Relaxed crystal structures

CaRe2O8 (P-3), relaxed in r2SCAN:
{"group": "P-3", "cell": {"a": 10.035, "c": 6.239}, "sites": [["Ca", "1a", 0, 0, 0], ["Ca", "2d", "1/3", "2/3", 0.26], ["Re", "6g", 0.3949, 0.2945, 0.2431], ["O", "6g", 0.4493, 0.4861, 0.25], ["O", "6g", 0.1962, 0.1805, 0.2212], ["O", "6g", 0.4607, 0.2481, 0.4716], ["O", "6g", 0.4763, 0.2588, 0.0235]]}

CaRe2O8 (P-3), relaxed in r2SCAN0:
{"group": "P-3", "cell": {"a": 10.032, "c": 6.212}, "sites": [["Ca", "1a", 0, 0, 0], ["Ca", "2d", "1/3", "2/3", 0.2602], ["Re", "6g", 0.3947, 0.2947, 0.2426], ["O", "6g", 0.4459, 0.4836, 0.25], ["O", "6g", 0.1982, 0.1796, 0.2199], ["O", "6g", 0.4606, 0.2495, 0.4697], ["O", "6g", 0.4767, 0.2611, 0.0242]]}

PbRe2O8 (P-3), relaxed in r2SCAN:
{"group": "P-3", "cell": {"a": 10.192, "c": 6.57}, "sites": [["Pb", "1a", 0, 0, 0], ["Pb", "2d", "1/3", "2/3", 0.2536], ["Re", "6g", 0.3949, 0.2957, 0.2471], ["O", "6g", 0.4582, 0.4871, 0.2499], ["O", "6g", 0.1983, 0.1931, 0.2318], ["O", "6g", 0.4551, 0.2454, 0.4641], ["O", "6g", 0.4675, 0.2511, 0.0378]]}

BaRe2O8 (Fddd), relaxed in r2SCAN:
{"group": "Fddd", "origin": 1, "cell": {"a": 15.226, "b": 12.674, "c": 7.455}, "sites": [["Ba", "8a", 0, 0, 0], ["Re", "16f", 0, 0.302, 0], ["O", "32h", 0.0888, 0.2213, 0.0479], ["O", "32h", 0.9761, 0.3793, 0.1839]]}

BaRe2O8 (P-3), relaxed in r2SCAN:
{"group": "P-3", "cell": {"a": 10.616, "c": 6.854}, "sites": [["Ba", "1a", 0, 0, 0], ["Ba", "2d", "1/3", "2/3", 0.2561], ["Re", "6g", 0.3976, 0.2983, 0.2468], ["O", "6g", 0.4506, 0.4804, 0.2506], ["O", "6g", 0.2095, 0.1944, 0.2314], ["O", "6g", 0.4578, 0.253, 0.4549], ["O", "6g", 0.4707, 0.2604, 0.0457]]}

BaRe2O8 (P31m), relaxed in r2SCAN:
{"group": "P31m", "cell": {"a": 11.68, "c": 4.581}, "sites": [["Ba", "1a", 0, 0, 0], ["Ba", "2b", "1/3", "2/3", 0.492], ["Re", "3c", 0.2819, 0, 0.4057], ["Re", "3c", 0.6151, 0, 0.9158], ["O", "3c", 0.1396, 0, 0.5139], ["O", "3c", 0.279, 0, 0.0319], ["O", "3c", 0.6101, 0, 0.5416], ["O", "3c", 0.7573, 0, 0.0207], ["O", "6d", 0.1409, 0.4221, 0.5225], ["O", "6d", 0.1446, 0.6185, 0.0256]]}
